Relaxed structures from a DFT study of S at the Σ3 (111)[1-10] symmetric tilt grain boundary in fcc Rh

They can include metastable forms and reference structures, such as a clean host or a free molecule. Learned potentials proposed many of the starting structures, and made any amorphous part.

A periodic cell (143 Rh and 1 S atoms), relaxed in r2SCAN with the first 12 atoms held:
144
Lattice="8.0623 4.6548 0 -8.0623 4.6548 0 0 0 26.3366" pbc="T T T"
Rh -0.672 1.163 0
Rh 2.016 1.164 0
Rh -4.703 3.491 0
Rh -2.016 3.491 0
Rh 0.672 3.491 0
Rh 3.359 3.491 0
Rh 6.047 3.491 0
Rh -3.359 5.818 0
Rh -0.672 5.818 0
Rh 2.016 5.818 0
Rh 4.703 5.818 0
Rh 0.672 8.146 0
Rh -3.361 2.712 2.199
Rh -0.674 2.712 2.2
Rh 2.014 2.712 2.199
Rh -7.393 5.039 2.2
Rh -4.704 5.04 2.197
Rh -2.018 5.04 2.197
Rh 0.67 5.04 2.2
Rh 3.357 5.04 2.2
Rh 6.045 5.039 2.2
Rh -3.361 7.366 2.197
Rh -0.674 7.367 2.2
Rh 2.013 7.367 2.2
Rh -2.02 1.933 4.385
Rh 0.668 1.935 4.385
Rh -6.051 4.261 4.387
Rh -3.363 4.262 4.386
Rh -0.675 4.26 4.386
Rh 2.011 4.261 4.385
Rh 4.699 4.262 4.387
Rh -4.706 6.588 4.385
Rh -2.02 6.588 4.385
Rh 0.668 6.589 4.385
Rh 3.356 6.588 4.384
Rh -0.675 8.916 4.386
Rh -0.677 1.157 6.579
Rh -4.709 3.485 6.578
Rh -2.02 3.485 6.578
Rh 0.671 3.481 6.589
Rh 3.355 3.483 6.577
Rh -6.051 5.809 6.578
Rh -3.364 5.81 6.585
Rh -0.677 5.809 6.578
Rh 2.011 5.811 6.579
Rh 4.698 5.817 6.589
Rh -2.022 8.138 6.577
Rh 0.663 8.136 6.589
Rh -3.365 2.701 8.768
Rh -0.68 2.706 8.776
Rh 2.005 2.709 8.77
Rh -7.393 5.037 8.777
Rh -4.706 5.033 8.78
Rh -2.022 5.034 8.779
Rh 0.664 5.037 8.776
Rh 3.352 5.031 8.776
Rh 6.044 5.031 8.775
Rh -3.364 7.359 8.773
Rh -0.673 7.364 8.769
Rh 2.013 7.36 8.776
Rh 4.696 4.251 10.95
Rh -2.025 1.927 10.962
Rh 0.665 1.934 10.967
Rh -3.366 4.25 10.973
Rh -6.041 4.258 10.965
Rh -0.692 4.257 10.966
Rh 2.005 4.259 10.959
Rh -4.707 6.573 10.951
Rh -2.024 6.574 10.95
Rh 0.664 6.588 10.966
Rh 3.356 6.581 10.962
Rh -0.675 8.915 10.959
Rh -0.68 1.161 13.168
Rh -4.722 3.471 13.155
Rh -2.013 3.47 13.156
Rh 0.678 3.498 13.165
Rh 3.337 3.484 13.154
Rh -6.068 5.785 13.153
Rh -0.667 5.785 13.152
Rh 2.007 5.816 13.169
Rh 4.695 5.826 13.164
Rh -2.011 8.139 13.153
Rh 0.651 8.152 13.165
S -3.369 6.261 13.52
Rh -2.023 1.933 15.37
Rh 0.665 1.937 15.37
Rh 3.332 1.931 15.386
Rh -3.366 4.235 15.35
Rh -6.049 4.251 15.359
Rh -0.683 4.251 15.358
Rh 1.999 4.27 15.38
Rh 4.696 4.284 15.383
Rh 7.393 4.27 15.379
Rh -2.004 6.585 15.383
Rh 0.665 6.591 15.371
Rh 3.354 6.588 15.369
Rh 0.67 0.388 17.559
Rh -3.366 2.71 17.566
Rh -0.68 2.713 17.558
Rh 1.998 2.723 17.58
Rh 4.697 2.716 17.573
Rh -4.71 5.043 17.557
Rh -2.021 5.043 17.557
Rh 0.661 5.043 17.559
Rh 3.351 5.039 17.559
Rh 6.043 5.038 17.559
Rh -0.668 7.377 17.579
Rh 2.011 7.368 17.558
Rh 4.698 5.824 19.749
Rh -0.677 1.164 19.757
Rh 2.011 1.163 19.756
Rh -4.707 3.492 19.754
Rh -2.021 3.492 19.755
Rh 0.662 3.493 19.761
Rh 3.354 3.491 19.758
Rh 6.042 3.491 19.758
Rh -3.365 5.816 19.755
Rh -0.678 5.818 19.756
Rh 2.01 5.819 19.757
Rh 0.67 8.147 19.761
Rh -6.051 4.266 21.948
Rh -0.674 4.266 21.949
Rh 4.699 4.268 21.949
Rh -2.019 1.938 21.951
Rh 0.669 1.939 21.954
Rh 3.356 1.94 21.952
Rh -3.363 4.267 21.952
Rh 2.012 4.267 21.953
Rh 7.387 4.267 21.953
Rh -2.019 6.595 21.951
Rh 0.668 6.594 21.954
Rh 3.356 6.593 21.951
Rh 0.67 0.387 24.138
Rh -3.362 2.714 24.137
Rh -0.675 2.715 24.138
Rh 2.013 2.715 24.137
Rh 4.701 2.713 24.139
Rh -4.705 5.041 24.137
Rh -2.018 5.042 24.137
Rh 0.669 5.042 24.138
Rh 3.357 5.042 24.137
Rh 6.044 5.042 24.138
Rh -0.675 7.37 24.138
Rh 2.013 7.37 24.138

A periodic cell (143 Rh and 1 S atoms), relaxed in r2SCAN with the first 12 atoms held:
144
Lattice="8.0623 4.6548 0 -8.0623 4.6548 0 0 0 26.3366" pbc="T T T"
Rh -0.672 1.163 0
Rh 2.016 1.164 0
Rh -4.703 3.491 0
Rh -2.016 3.491 0
Rh 0.672 3.491 0
Rh 3.359 3.491 0
Rh 6.047 3.491 0
Rh -3.359 5.818 0
Rh -0.672 5.818 0
Rh 2.016 5.818 0
Rh 4.703 5.818 0
Rh 0.672 8.146 0
Rh -3.359 2.713 2.198
Rh -0.673 2.713 2.199
Rh 2.015 2.714 2.199
Rh -7.389 5.042 2.198
Rh -4.705 5.04 2.2
Rh -2.016 5.042 2.198
Rh 0.674 5.04 2.2
Rh 3.359 5.041 2.199
Rh 6.047 5.043 2.2
Rh -3.359 7.368 2.198
Rh -0.672 7.369 2.199
Rh 2.016 7.37 2.199
Rh -2.018 1.942 4.394
Rh 0.671 1.938 4.385
Rh -6.052 4.262 4.394
Rh -3.361 4.265 4.381
Rh -0.672 4.264 4.381
Rh 2.018 4.262 4.394
Rh 4.703 4.264 4.381
Rh -4.704 6.591 4.381
Rh -2.016 6.591 4.385
Rh 0.671 6.59 4.381
Rh 3.358 6.591 4.385
Rh -0.674 8.919 4.381
Rh -0.67 1.156 6.579
Rh -4.699 3.487 6.58
Rh -2.016 3.482 6.574
Rh 0.669 3.487 6.584
Rh 3.354 3.49 6.576
Rh -6.044 5.818 6.581
Rh -3.356 5.816 6.576
Rh -0.673 5.815 6.577
Rh 2.014 5.817 6.583
Rh 4.701 5.81 6.582
Rh -2.014 8.139 6.576
Rh 0.677 8.145 6.573
Rh -3.345 7.359 8.747
Rh -3.358 2.707 8.775
Rh -0.674 2.708 8.777
Rh 2.013 2.714 8.78
Rh -7.386 5.041 8.774
Rh -4.688 5.036 8.771
Rh -2.006 5.035 8.767
Rh 0.66 5.046 8.782
Rh 3.356 5.04 8.78
Rh 6.058 5.027 8.771
Rh -0.662 7.361 8.765
Rh 2.018 7.37 8.777
Rh -3.345 4.252 10.946
Rh -0.657 8.91 10.945
Rh -2.044 1.937 10.965
Rh 0.654 1.941 10.971
Rh 3.343 1.932 10.953
Rh -6.064 4.282 10.963
Rh -0.674 4.259 10.956
Rh 1.995 4.272 10.971
Rh 4.697 4.276 10.952
Rh 0.671 6.59 10.956
Rh 3.345 6.6 10.97
S -2.423 6.817 11.347
Rh -0.685 1.164 13.171
Rh 1.991 1.161 13.178
Rh -4.716 3.49 13.171
Rh -2.021 3.491 13.161
Rh 0.66 3.49 13.173
Rh 3.332 3.498 13.19
Rh 6.045 3.518 13.189
Rh -3.394 5.795 13.192
Rh -0.665 5.807 13.152
Rh 2.004 5.817 13.172
Rh 4.687 5.828 13.178
Rh 0.664 8.138 13.16
Rh -2.023 1.936 15.376
Rh 0.662 1.939 15.376
Rh 3.349 1.942 15.384
Rh -6.051 4.268 15.377
Rh -3.358 4.26 15.381
Rh -0.679 4.265 15.374
Rh 2.005 4.268 15.381
Rh 4.691 4.267 15.384
Rh -2.017 6.591 15.385
Rh 0.664 6.594 15.373
Rh 3.351 6.596 15.375
Rh -0.67 8.917 15.38
Rh 0.667 0.388 17.566
Rh -3.366 2.711 17.567
Rh -0.679 2.715 17.559
Rh 2.007 2.714 17.563
Rh 4.696 2.714 17.564
Rh -4.71 5.04 17.562
Rh -2.023 5.04 17.561
Rh 0.664 5.042 17.563
Rh 3.352 5.043 17.563
Rh 6.041 5.042 17.563
Rh -0.678 7.37 17.561
Rh 2.007 7.368 17.559
Rh -0.677 1.164 19.757
Rh 2.01 1.162 19.757
Rh -4.709 3.489 19.758
Rh -2.021 3.49 19.759
Rh 0.666 3.49 19.756
Rh 3.354 3.49 19.759
Rh 6.042 3.491 19.756
Rh -3.365 5.817 19.756
Rh -0.677 5.818 19.756
Rh 2.01 5.817 19.756
Rh 4.697 5.818 19.757
Rh 0.667 8.145 19.758
Rh -2.019 1.939 21.952
Rh 0.668 1.939 21.951
Rh 3.356 1.939 21.951
Rh -6.05 4.266 21.953
Rh -3.362 4.266 21.953
Rh -0.676 4.266 21.953
Rh 2.011 4.267 21.951
Rh 4.699 4.266 21.952
Rh 7.387 4.266 21.952
Rh -2.019 6.594 21.951
Rh 0.668 6.594 21.952
Rh 3.356 6.593 21.951
Rh 0.67 0.387 24.139
Rh -3.362 2.714 24.138
Rh -0.674 2.715 24.138
Rh 2.013 2.714 24.137
Rh 4.701 2.714 24.139
Rh -4.706 5.042 24.138
Rh -2.018 5.042 24.138
Rh 0.67 5.042 24.138
Rh 3.357 5.042 24.137
Rh 6.044 5.042 24.137
Rh -0.674 7.37 24.138
Rh 2.013 7.369 24.138

A periodic cell (144 Rh and 1 S atoms), relaxed in r2SCAN with the first 12 atoms held:
145
Lattice="8.0623 4.6548 0 -8.0623 4.6548 0 0 0 26.3366" pbc="T T T"
Rh -0.672 1.163 0
Rh 2.016 1.164 0
Rh -4.703 3.491 0
Rh -2.016 3.491 0
Rh 0.672 3.491 0
Rh 3.359 3.491 0
Rh 6.047 3.491 0
Rh -3.359 5.818 0
Rh -0.672 5.818 0
Rh 2.016 5.818 0
Rh 4.703 5.818 0
Rh 0.672 8.146 0
Rh 0.671 0.387 2.189
Rh -3.361 2.716 2.188
Rh -0.674 2.713 2.188
Rh 2.015 2.713 2.188
Rh 4.703 2.716 2.188
Rh -4.703 5.043 2.188
Rh -2.015 5.042 2.189
Rh 0.671 5.04 2.189
Rh 3.356 5.042 2.188
Rh 6.044 5.043 2.189
Rh -0.673 7.369 2.189
Rh 2.014 7.369 2.189
Rh -2.023 1.94 4.368
Rh 0.668 1.94 4.365
Rh 3.36 1.94 4.367
Rh -6.045 4.267 4.36
Rh -3.358 4.267 4.367
Rh -0.676 4.26 4.368
Rh 2.013 4.26 4.368
Rh 4.695 4.267 4.368
Rh 7.384 4.267 4.361
Rh -2.021 6.59 4.365
Rh 0.669 6.588 4.361
Rh 3.359 6.59 4.365
Rh -0.701 1.168 6.535
Rh -4.688 3.507 6.535
Rh 6.024 3.507 6.534
Rh -6.025 5.823 6.535
Rh -0.669 5.79 6.534
Rh 2.005 5.79 6.535
Rh 0.668 8.143 6.516
Rh -2.02 3.489 6.563
Rh 0.668 3.48 6.57
Rh 3.356 3.488 6.563
Rh -3.355 5.82 6.57
Rh 4.692 5.82 6.57
Rh 0.667 0.562 8.642
Rh -0.828 7.279 8.641
Rh 2.164 7.279 8.642
Rh -3.333 2.721 8.786
Rh -0.698 2.735 8.786
Rh 2.034 2.734 8.786
Rh 4.669 2.721 8.787
Rh -2.028 5.009 8.787
Rh 0.668 5.004 8.77
Rh 3.364 5.009 8.786
Rh -4.677 5.057 8.77
Rh 6.012 5.058 8.77
S 0.667 8.142 9.896
Rh -2.03 1.967 10.991
Rh 0.666 1.971 11.01
Rh 3.363 1.967 10.991
Rh -0.699 4.242 10.992
Rh 2.033 4.24 10.991
Rh -3.333 4.255 10.991
Rh 4.668 4.255 10.992
Rh -2.05 6.574 11.009
Rh 3.384 6.573 11.01
Rh -5.899 4.352 11.145
Rh 7.232 4.353 11.145
Rh 0.668 6.413 11.144
Rh -2.021 3.487 13.219
Rh 0.667 3.495 13.213
Rh 3.354 3.487 13.219
Rh -3.372 5.81 13.213
Rh 4.705 5.811 13.213
Rh -0.673 1.188 13.256
Rh 2.007 1.188 13.255
Rh -4.685 3.47 13.256
Rh -0.704 5.803 13.255
Rh 2.037 5.804 13.256
Rh -2.044 8.124 13.255
Rh 0.666 8.142 13.269
Rh -2.02 1.939 15.421
Rh 0.668 1.942 15.431
Rh 3.357 1.939 15.421
Rh -6.047 4.266 15.425
Rh -3.36 4.264 15.421
Rh -0.677 4.262 15.421
Rh 2.014 4.262 15.421
Rh 4.697 4.264 15.421
Rh 7.383 4.266 15.425
Rh -2.024 6.589 15.431
Rh 0.668 6.587 15.425
Rh 3.36 6.589 15.431
Rh 0.668 0.387 17.601
Rh -3.361 2.713 17.603
Rh -0.677 2.714 17.603
Rh 2.013 2.715 17.603
Rh 4.697 2.713 17.603
Rh -4.706 5.04 17.6
Rh -2.02 5.038 17.603
Rh 0.668 5.038 17.6
Rh 3.356 5.037 17.603
Rh 6.041 5.04 17.6
Rh -0.678 7.366 17.601
Rh 2.013 7.366 17.601
Rh -0.675 1.161 19.787
Rh -4.706 3.489 19.787
Rh -2.019 3.489 19.789
Rh 0.669 3.488 19.787
Rh 3.356 3.489 19.789
Rh 6.045 3.49 19.787
Rh -6.049 5.815 19.787
Rh -3.362 5.817 19.787
Rh -0.674 5.816 19.787
Rh 2.012 5.816 19.787
Rh 4.699 5.817 19.787
Rh 0.669 8.144 19.784
Rh -2.017 1.938 21.972
Rh 0.67 1.938 21.972
Rh 3.358 1.938 21.972
Rh -6.048 4.266 21.971
Rh -3.361 4.265 21.972
Rh -0.673 4.266 21.972
Rh 2.014 4.266 21.972
Rh 4.702 4.266 21.972
Rh 7.389 4.265 21.972
Rh -2.017 6.593 21.972
Rh 0.67 6.593 21.972
Rh 3.358 6.593 21.972
Rh 0.67 0.387 24.148
Rh -3.361 2.714 24.149
Rh -0.674 2.714 24.149
Rh 2.014 2.714 24.149
Rh 4.702 2.714 24.149
Rh -4.704 5.042 24.148
Rh -2.017 5.042 24.149
Rh 0.671 5.042 24.149
Rh 3.357 5.041 24.148
Rh 6.045 5.042 24.149
Rh -0.673 7.369 24.149
Rh 2.014 7.369 24.148

A periodic cell (144 Rh and 1 S atoms), relaxed in r2SCAN with the first 12 atoms held:
145
Lattice="8.0623 4.6548 0 -8.0623 4.6548 0 0 0 26.3366" pbc="T T T"
Rh -0.672 1.163 0
Rh 2.016 1.164 0
Rh -4.703 3.491 0
Rh -2.016 3.491 0
Rh 0.672 3.491 0
Rh 3.359 3.491 0
Rh 6.047 3.491 0
Rh -3.359 5.818 0
Rh -0.672 5.818 0
Rh 2.016 5.818 0
Rh 4.703 5.818 0
Rh 0.672 8.146 0
Rh 0.671 0.387 2.188
Rh -3.362 2.715 2.188
Rh -0.673 2.713 2.187
Rh 2.015 2.713 2.187
Rh 4.702 2.715 2.188
Rh -4.705 5.043 2.187
Rh -2.017 5.042 2.188
Rh 0.671 5.04 2.188
Rh 3.358 5.041 2.188
Rh 6.046 5.042 2.187
Rh -0.672 7.369 2.187
Rh 2.014 7.369 2.187
Rh -2.021 1.939 4.364
Rh 0.669 1.937 4.365
Rh 3.359 1.938 4.364
Rh -6.05 4.265 4.365
Rh -3.363 4.266 4.362
Rh -0.676 4.263 4.363
Rh 2.014 4.263 4.362
Rh 4.702 4.267 4.363
Rh 7.388 4.265 4.365
Rh -2.015 6.592 4.363
Rh 0.669 6.59 4.364
Rh 3.354 6.592 4.363
Rh -0.68 1.163 6.544
Rh 2.017 1.164 6.543
Rh -4.705 3.486 6.546
Rh 0.667 3.491 6.547
Rh 6.041 3.487 6.547
Rh 0.668 8.139 6.544
Rh -2.024 3.491 6.551
Rh 3.359 3.491 6.55
Rh -3.359 5.817 6.55
Rh -0.677 5.81 6.551
Rh 2.012 5.81 6.551
Rh 4.694 5.817 6.551
Rh 0.668 0.385 8.698
Rh -0.705 2.719 8.715
Rh 2.04 2.719 8.716
Rh -2.02 5.04 8.744
Rh 3.355 5.039 8.744
Rh -4.687 5.061 8.716
Rh 6.022 5.06 8.717
Rh -0.668 7.339 8.717
Rh 2.003 7.338 8.715
Rh -3.374 2.718 8.752
Rh 4.709 2.718 8.751
Rh 0.667 5.027 8.752
Rh 0.665 2.116 10.811
Rh -5.897 4.172 10.811
Rh 7.231 4.174 10.814
Rh -2.051 1.953 10.947
Rh 3.382 1.952 10.947
Rh 0.666 6.556 10.947
Rh -3.333 4.271 10.959
Rh -0.702 4.286 10.959
Rh 2.033 4.286 10.959
Rh 4.665 4.271 10.959
Rh -2.03 6.558 10.959
Rh 3.362 6.557 10.959
S 0.67 0.386 12.067
Rh -4.683 3.47 13.192
Rh -2.035 3.508 13.192
Rh 0.665 3.517 13.192
Rh 3.365 3.51 13.192
Rh -3.339 5.812 13.192
Rh -0.693 5.791 13.191
Rh 2.021 5.792 13.192
Rh 4.67 5.812 13.191
Rh -2.051 8.124 13.193
Rh -0.834 1.246 13.31
Rh -5.898 5.903 13.312
Rh 0.663 7.963 13.31
Rh 0.668 1.942 15.441
Rh -6.045 4.261 15.441
Rh -3.37 4.272 15.408
Rh -0.68 4.254 15.407
Rh 2.015 4.254 15.408
Rh 4.705 4.271 15.408
Rh -2.01 6.592 15.408
Rh 3.345 6.592 15.407
Rh -0.683 8.914 15.444
Rh -2.055 1.956 15.473
Rh -4.673 6.61 15.473
Rh 0.667 6.551 15.472
Rh -3.38 2.721 17.617
Rh -0.681 2.714 17.604
Rh 2.015 2.713 17.605
Rh -7.395 5.039 17.603
Rh -4.704 5.042 17.605
Rh -2.02 5.039 17.594
Rh 0.667 5.021 17.617
Rh 3.354 5.039 17.594
Rh 6.038 5.042 17.605
Rh -3.348 7.376 17.616
Rh -0.676 7.362 17.605
Rh 2.01 7.361 17.604
Rh -0.676 1.161 19.788
Rh 2.012 1.161 19.788
Rh -4.709 3.489 19.789
Rh -2.02 3.49 19.789
Rh 0.668 3.486 19.789
Rh 3.357 3.489 19.79
Rh 6.045 3.489 19.789
Rh -3.361 5.816 19.79
Rh -0.676 5.814 19.79
Rh 2.013 5.814 19.789
Rh 4.697 5.816 19.79
Rh 0.668 8.143 19.788
Rh -2.019 1.938 21.973
Rh 0.669 1.937 21.972
Rh 3.358 1.938 21.973
Rh -6.05 4.265 21.972
Rh -3.362 4.266 21.974
Rh -0.675 4.264 21.974
Rh 2.014 4.264 21.974
Rh 4.702 4.266 21.974
Rh 7.389 4.266 21.972
Rh -2.016 6.592 21.974
Rh 0.67 6.591 21.973
Rh 3.356 6.592 21.974
Rh -0.674 2.713 24.149
Rh 2.014 2.713 24.148
Rh -4.705 5.041 24.148
Rh -2.018 5.041 24.15
Rh 3.357 5.041 24.15
Rh 6.045 5.041 24.149
Rh -0.674 7.369 24.149
Rh 2.013 7.369 24.149
Rh 0.67 0.387 24.152
Rh -3.361 2.714 24.15
Rh 4.702 2.714 24.15
Rh 0.67 5.041 24.15

A periodic cell (144 Rh and 1 S atoms), relaxed in r2SCAN with the first 12 atoms held:
145
Lattice="8.0623 4.6548 0 -8.0623 4.6548 0 0 0 26.3366" pbc="T T T"
Rh -0.672 1.163 0
Rh 2.016 1.164 0
Rh -4.703 3.491 0
Rh -2.016 3.491 0
Rh 0.672 3.491 0
Rh 3.359 3.491 0
Rh 6.047 3.491 0
Rh -3.359 5.818 0
Rh -0.672 5.818 0
Rh 2.016 5.818 0
Rh 4.703 5.818 0
Rh 0.672 8.146 0
Rh 0.673 0.388 2.184
Rh -3.361 2.712 2.186
Rh -0.675 2.715 2.186
Rh 2.014 2.714 2.185
Rh 4.702 2.714 2.185
Rh -4.705 5.041 2.185
Rh -2.02 5.042 2.185
Rh 0.669 5.042 2.186
Rh 3.358 5.038 2.185
Rh 6.047 5.042 2.186
Rh -0.672 7.369 2.186
Rh 2.014 7.366 2.186
Rh -2.02 1.937 4.365
Rh 0.666 1.937 4.36
Rh -6.051 4.261 4.36
Rh -3.362 4.261 4.36
Rh -0.683 4.267 4.356
Rh 2.01 4.265 4.36
Rh 4.702 4.265 4.36
Rh -4.707 6.591 4.36
Rh -2.017 6.592 4.36
Rh 0.668 6.59 4.365
Rh 3.355 6.583 4.356
Rh -0.668 8.923 4.357
Rh -4.708 3.465 6.522
Rh 0.648 3.497 6.522
Rh 3.355 3.492 6.538
Rh -6.056 5.812 6.538
Rh -3.359 5.811 6.538
Rh -2.001 8.152 6.521
Rh -0.675 1.16 6.555
Rh -2.021 3.487 6.556
Rh -0.677 5.814 6.556
Rh 2.011 5.813 6.556
Rh 4.698 5.813 6.556
Rh 0.668 8.142 6.555
Rh -3.291 7.407 8.65
Rh -3.361 2.7 8.747
Rh -0.689 2.712 8.747
Rh 1.938 2.752 8.65
Rh -4.709 4.954 8.65
Rh 0.66 5.046 8.747
Rh 6.049 5.047 8.747
Rh -0.665 7.367 8.747
Rh 2.006 7.354 8.747
Rh -7.39 5.041 8.761
Rh -2.027 5.042 8.762
Rh 3.354 5.03 8.762
Rh -4.707 6.589 10.534
Rh -2.022 1.934 10.936
Rh 0.656 1.934 10.946
Rh -6.057 4.252 10.946
Rh -3.361 4.252 10.946
Rh 2.004 4.269 10.946
Rh 4.702 4.27 10.946
Rh -2.011 6.588 10.946
Rh 0.666 6.588 10.936
Rh -0.673 4.257 10.951
Rh 3.352 6.595 10.951
Rh -0.684 8.912 10.951
S -4.712 6.587 12.57
Rh -0.778 1.13 13.168
Rh -1.954 3.411 13.167
Rh -4.713 3.497 13.189
Rh 0.674 3.476 13.189
Rh -0.583 5.786 13.167
Rh 1.979 5.908 13.167
Rh 4.722 5.908 13.167
Rh -2.037 8.131 13.19
Rh 0.592 8.067 13.168
Rh 3.351 3.829 13.361
Rh -6.355 5.638 13.359
Rh -3.069 5.639 13.36
Rh -2.022 1.934 15.429
Rh -0.681 4.263 15.412
Rh -4.708 6.589 15.414
Rh 0.666 6.589 15.429
Rh 3.354 6.585 15.412
Rh -0.675 8.918 15.412
Rh 0.632 1.956 15.467
Rh -6.051 4.221 15.467
Rh -3.368 4.22 15.467
Rh 1.973 4.279 15.467
Rh 4.734 4.279 15.467
Rh -1.988 6.611 15.467
Rh -3.367 2.699 17.618
Rh -0.687 2.716 17.619
Rh 2.01 2.71 17.602
Rh -7.4 5.035 17.613
Rh -4.709 5.037 17.602
Rh -2.018 5.035 17.613
Rh 0.655 5.042 17.618
Rh 3.353 5.041 17.613
Rh 6.051 5.041 17.619
Rh -3.366 7.364 17.602
Rh -0.669 7.371 17.619
Rh 2.011 7.354 17.618
Rh -0.675 1.162 19.799
Rh -4.708 3.487 19.794
Rh -2.024 3.487 19.799
Rh 0.668 3.486 19.794
Rh 3.354 3.486 19.787
Rh -6.051 5.815 19.788
Rh -3.365 5.814 19.787
Rh -0.679 5.816 19.799
Rh 2.009 5.811 19.799
Rh 4.699 5.811 19.799
Rh -2.022 8.141 19.794
Rh 0.67 8.142 19.799
Rh -2.019 1.937 21.981
Rh 0.67 1.937 21.977
Rh -6.048 4.265 21.977
Rh -3.364 4.265 21.977
Rh -0.676 4.264 21.977
Rh 2.012 4.263 21.977
Rh 4.7 4.263 21.977
Rh -4.706 6.591 21.972
Rh -2.02 6.592 21.977
Rh 0.669 6.591 21.981
Rh 3.356 6.59 21.977
Rh -0.674 8.919 21.977
Rh 0.67 0.386 24.151
Rh -3.362 2.713 24.152
Rh -0.675 2.713 24.152
Rh 2.014 2.713 24.15
Rh 4.7 2.713 24.15
Rh -4.705 5.041 24.15
Rh -2.019 5.041 24.151
Rh 0.669 5.04 24.152
Rh 3.357 5.04 24.151
Rh 6.045 5.04 24.152
Rh -0.675 7.369 24.152
Rh 2.013 7.368 24.152

A periodic cell (143 Rh and 1 S atoms), relaxed in r2SCAN with the first 12 atoms held:
144
Lattice="8.0623 4.6548 0 -8.0623 4.6548 0 0 0 26.3366" pbc="T T T"
Rh -0.672 1.163 0
Rh 2.016 1.164 0
Rh -4.703 3.491 0
Rh -2.016 3.491 0
Rh 0.672 3.491 0
Rh 3.359 3.491 0
Rh 6.047 3.491 0
Rh -3.359 5.818 0
Rh -0.672 5.818 0
Rh 2.016 5.818 0
Rh 4.703 5.818 0
Rh 0.672 8.146 0
Rh 0.671 0.387 2.2
Rh -3.36 2.714 2.2
Rh -0.673 2.714 2.2
Rh 2.015 2.715 2.2
Rh -4.705 5.041 2.199
Rh -2.018 5.043 2.199
Rh 0.671 5.042 2.2
Rh 3.358 5.042 2.2
Rh 6.046 5.042 2.2
Rh -3.36 7.368 2.198
Rh -0.673 7.369 2.2
Rh 2.014 7.37 2.2
Rh -2.018 1.938 4.387
Rh 0.67 1.94 4.385
Rh 3.359 1.938 4.386
Rh -6.05 4.265 4.389
Rh -3.361 4.266 4.386
Rh -0.673 4.265 4.388
Rh 2.013 4.266 4.386
Rh 4.701 4.266 4.388
Rh 7.388 4.266 4.386
Rh -2.017 6.593 4.387
Rh 0.67 6.593 4.386
Rh 3.358 6.592 4.386
Rh -0.673 1.163 6.58
Rh -4.705 3.49 6.58
Rh -2.017 3.493 6.582
Rh 0.675 3.488 6.589
Rh 3.359 3.489 6.58
Rh 6.045 3.49 6.581
Rh -6.047 5.817 6.579
Rh -3.361 5.817 6.586
Rh -0.674 5.816 6.583
Rh 2.014 5.818 6.581
Rh 4.701 5.823 6.59
Rh 0.672 8.146 6.582
Rh 0.671 0.388 8.777
Rh -3.364 2.708 8.77
Rh -0.679 2.712 8.777
Rh 2.008 2.715 8.77
Rh -4.705 5.041 8.78
Rh -2.019 5.044 8.783
Rh 0.665 5.043 8.781
Rh 3.353 5.038 8.777
Rh 6.045 5.036 8.778
Rh -3.361 7.367 8.778
Rh -0.669 7.373 8.768
Rh 2.013 7.367 8.779
Rh -2.025 1.933 10.961
Rh 0.667 1.941 10.968
Rh 3.333 1.93 10.962
Rh -3.376 4.243 10.971
Rh -6.043 4.266 10.972
Rh -0.684 4.252 10.966
Rh 2.007 4.262 10.963
Rh 4.686 4.268 10.959
Rh 7.396 4.274 10.959
Rh -2.038 6.581 10.964
Rh 0.672 6.592 10.967
Rh 3.354 6.589 10.968
S -2.988 6.167 13.134
Rh -0.669 1.191 13.169
Rh 3.361 3.448 13.171
Rh -4.73 3.481 13.171
Rh -2.03 3.482 13.17
Rh 0.694 3.509 13.169
Rh 6.068 3.553 13.17
Rh -6.075 5.795 13.171
Rh -0.661 5.796 13.17
Rh 2.032 5.805 13.169
Rh 4.716 5.834 13.169
Rh 0.674 8.153 13.169
Rh -2.027 1.932 15.377
Rh 0.664 1.94 15.37
Rh 3.33 1.929 15.381
Rh -3.379 4.242 15.371
Rh -6.044 4.265 15.367
Rh -0.687 4.253 15.372
Rh 2.006 4.261 15.375
Rh 4.685 4.265 15.38
Rh 7.392 4.272 15.378
Rh -2.046 6.578 15.365
Rh 0.668 6.591 15.369
Rh 3.353 6.588 15.37
Rh 0.667 0.385 17.56
Rh -3.366 2.706 17.569
Rh -0.682 2.711 17.561
Rh 2.004 2.715 17.57
Rh -4.708 5.039 17.56
Rh -2.023 5.043 17.553
Rh 0.662 5.042 17.557
Rh 3.35 5.037 17.56
Rh 6.042 5.035 17.559
Rh -3.364 7.364 17.557
Rh -0.674 7.37 17.565
Rh 2.009 7.366 17.558
Rh 0.673 3.487 19.748
Rh 4.7 5.822 19.748
Rh -0.675 1.162 19.756
Rh -4.707 3.489 19.757
Rh -2.019 3.492 19.756
Rh 3.358 3.489 19.757
Rh 6.043 3.489 19.756
Rh -6.049 5.816 19.758
Rh -3.363 5.816 19.752
Rh -0.676 5.815 19.754
Rh 2.012 5.817 19.756
Rh 0.668 8.144 19.754
Rh -6.051 4.264 21.948
Rh -0.674 4.265 21.949
Rh 4.7 4.266 21.949
Rh -2.018 6.593 21.949
Rh -2.018 1.937 21.95
Rh 0.669 1.939 21.951
Rh 3.358 1.938 21.951
Rh -3.362 4.266 21.951
Rh 2.012 4.266 21.95
Rh 7.388 4.265 21.952
Rh 0.669 6.593 21.951
Rh 3.357 6.592 21.951
Rh 0.669 0.386 24.137
Rh -3.362 2.714 24.137
Rh -0.674 2.714 24.136
Rh 2.013 2.714 24.137
Rh -4.706 5.041 24.137
Rh -2.019 5.042 24.138
Rh 0.669 5.041 24.137
Rh 3.357 5.041 24.136
Rh 6.044 5.041 24.137
Rh -3.362 7.367 24.139
Rh -0.674 7.368 24.137
Rh 2.013 7.369 24.137
